Relaxed point defects in Ca2BiF (P21/c)

Each is one defect in a periodic cell, named by the atoms that it adds and removes. Nearby atoms may have rearranged, and its site needn't be the most stable one. Unless it was free, the lattice is the bulk crystal's, which may come from another functional.

One interstitial H atom (Bi12Ca24F12H, charge +1), relaxed in r2SCAN+rVV10:
49
Lattice="-1.4581 -6.6685 6.9114 -7.5436 0 -6.9141 10.4597 -6.6685 -6.9087" pbc="T T T"
Ca 1.608 -8.434 -9.517
F 2.845 -10.38 -9.269
Bi 4.41 -6.749 -8.993
Ca -1.447 -6.647 -8.447
Ca 7.518 -6.633 -8.351
Bi -0.833 -3.427 -8.19
F 0.769 -6.974 -7.971
Ca 1.946 -11.746 -7.69
Ca 1.97 -5.068 -7.676
Ca 0.855 -8.275 -6.065
F 2.102 -13.063 -5.794
F 2.112 -6.391 -5.794
Bi 3.673 -9.957 -5.592
Bi -5.329 -3.257 -5.609
Ca 4.339 -6.739 -5.38
Ca -2.221 -3.396 -4.969
Ca -2.214 -10.051 -4.909
Ca 6.789 -10.061 -4.925
Bi -1.568 -6.603 -4.742
Bi 7.432 -6.597 -4.745
F 0.031 -9.723 -4.507
F 0.003 -3.073 -4.519
Ca 1.234 -11.632 -4.228
Ca 1.243 -4.965 -4.237
Ca 0.146 -8.426 -2.617
Ca 0.042 -1.799 -2.625
F 1.371 -10.326 -2.33
Bi -6.015 -6.91 -2.292
F 1.347 -3.654 -2.34
Bi 2.965 -6.785 -2.129
Ca 3.602 -9.99 -1.904
Ca -5.411 -3.253 -1.883
Ca 3.592 -3.454 -1.837
Ca -2.894 -6.668 -1.529
Bi 6.711 -10.09 -1.261
Bi -2.324 -3.448 -1.246
F -0.695 -6.992 -1.056
F -0.696 -0.318 -1.062
H -6.127 -5.689 -0.788
Ca 0.487 -5.084 -0.798
Ca -0.607 -8.289 0.847
Ca -0.604 -1.615 0.848
F 0.665 -6.405 1.111
Ca 2.949 -6.69 1.282
Bi 2.206 -9.889 1.417
Ca -6.153 -6.727 1.673
Bi -3.046 -6.608 2.15
F -1.434 -3.048 2.408
Ca -0.227 -4.948 2.62

One interstitial H atom (Bi12Ca24F12H, charge -1), relaxed in r2SCAN+rVV10:
49
Lattice="-1.4581 -6.6685 6.9114 -7.5436 0 -6.9141 10.4597 -6.6685 -6.9087" pbc="T T T"
Ca 1.567 -8.438 -9.544
F 2.878 -10.283 -9.251
Bi 4.379 -6.719 -9.194
Ca -1.467 -6.63 -8.412
Bi -0.809 -3.401 -8.188
Ca 7.407 -6.839 -8.118
F 0.762 -6.977 -7.98
Ca 1.966 -11.757 -7.754
Ca 2 -5.078 -7.759
H 5.946 -8.33 -6.892
Ca 0.893 -8.274 -6.084
F 2.133 -13.045 -5.856
F 2.191 -6.405 -5.866
Ca 4.479 -6.905 -5.716
Bi -5.235 -3.26 -5.654
Bi 3.626 -10.004 -5.526
Ca 6.825 -9.846 -5.27
Ca -2.197 -10.034 -4.994
Ca -2.151 -3.348 -4.955
Bi -1.514 -6.564 -4.776
Bi 7.498 -6.546 -4.678
F 0.016 -9.678 -4.517
F 0.095 -3.036 -4.547
Ca 1.217 -11.6 -4.3
Ca 1.368 -4.947 -4.297
Ca 0.16 -1.713 -2.655
Ca 0.159 -8.392 -2.634
F 1.372 -10.296 -2.386
F 1.43 -3.625 -2.405
Bi 2.999 -6.768 -2.152
Bi -6.008 -6.741 -2.129
Ca 3.634 -9.992 -2.003
Ca 3.641 -3.28 -1.93
Ca -5.383 -3.131 -1.628
Ca -2.91 -6.614 -1.467
Bi -2.167 -3.473 -1.368
Bi 6.709 -10.13 -1.237
F -0.663 -6.956 -1.078
F -0.719 -0.327 -1.062
Ca 0.598 -5.073 -0.839
Ca -0.548 -8.25 0.823
Ca -0.464 -1.624 0.836
F 0.698 -6.361 1.085
Bi 2.27 -9.926 1.237
Ca -6.083 -6.683 1.529
Ca 2.93 -6.712 1.479
Bi -2.969 -6.522 2.131
F -1.396 -3.027 2.358
Ca -0.109 -4.896 2.654

One interstitial H atom (Bi12Ca24F12H, atomic moments summing to 0.6 μB), loosely relaxed in r2SCAN+rVV10:
49
Lattice="-1.4581 -6.6685 6.9114 -7.5436 0 -6.9141 10.4597 -6.6685 -6.9087" pbc="T T T"
Ca 1.624 -8.444 -9.506
F 2.862 -10.365 -9.262
Bi 4.43 -6.8 -9.017
Ca -1.466 -6.662 -8.422
Ca 7.52 -6.653 -8.385
Bi -0.851 -3.438 -8.179
F 0.754 -6.997 -7.97
Ca 2.07 -11.799 -7.703
Ca 1.974 -5.098 -7.711
Ca 0.867 -8.304 -6.065
F 2.106 -13.069 -5.803
F 2.088 -6.394 -5.814
Bi -5.301 -3.256 -5.656
Bi 3.633 -9.858 -5.429
Ca 4.33 -6.697 -5.404
Ca -2.251 -3.392 -4.962
Ca -2.225 -10.066 -4.937
Ca 6.782 -10.042 -4.874
Bi -1.576 -6.608 -4.752
Bi 7.454 -6.611 -4.727
F 0.005 -9.738 -4.51
F -0.014 -3.069 -4.53
Ca 1.24 -4.957 -4.278
Ca 1.251 -11.638 -4.246
Ca 0.145 -8.437 -2.618
Ca 0.093 -1.79 -2.621
Bi -6.038 -6.942 -2.395
F 1.339 -3.688 -2.382
F 1.362 -10.342 -2.346
Bi 2.961 -6.775 -2.124
Ca 3.6 -10.019 -1.901
Ca 3.584 -3.412 -1.889
Ca -5.432 -3.383 -1.71
Ca -2.954 -6.686 -1.536
Bi 6.722 -10.122 -1.253
Bi -2.325 -3.455 -1.243
F -0.733 -7.005 -1.074
F -0.695 -0.327 -1.059
Ca 0.472 -5.09 -0.833
H -6.133 -5.282 -0.429
Ca -0.593 -1.63 0.842
Ca -0.582 -8.294 0.851
F 0.64 -6.382 1.039
Bi 2.229 -9.951 1.303
Ca 2.895 -6.713 1.373
Ca -6.118 -6.665 1.494
Bi -3.027 -6.604 2.152
F -1.429 -3.053 2.416
Ca -0.175 -4.943 2.62
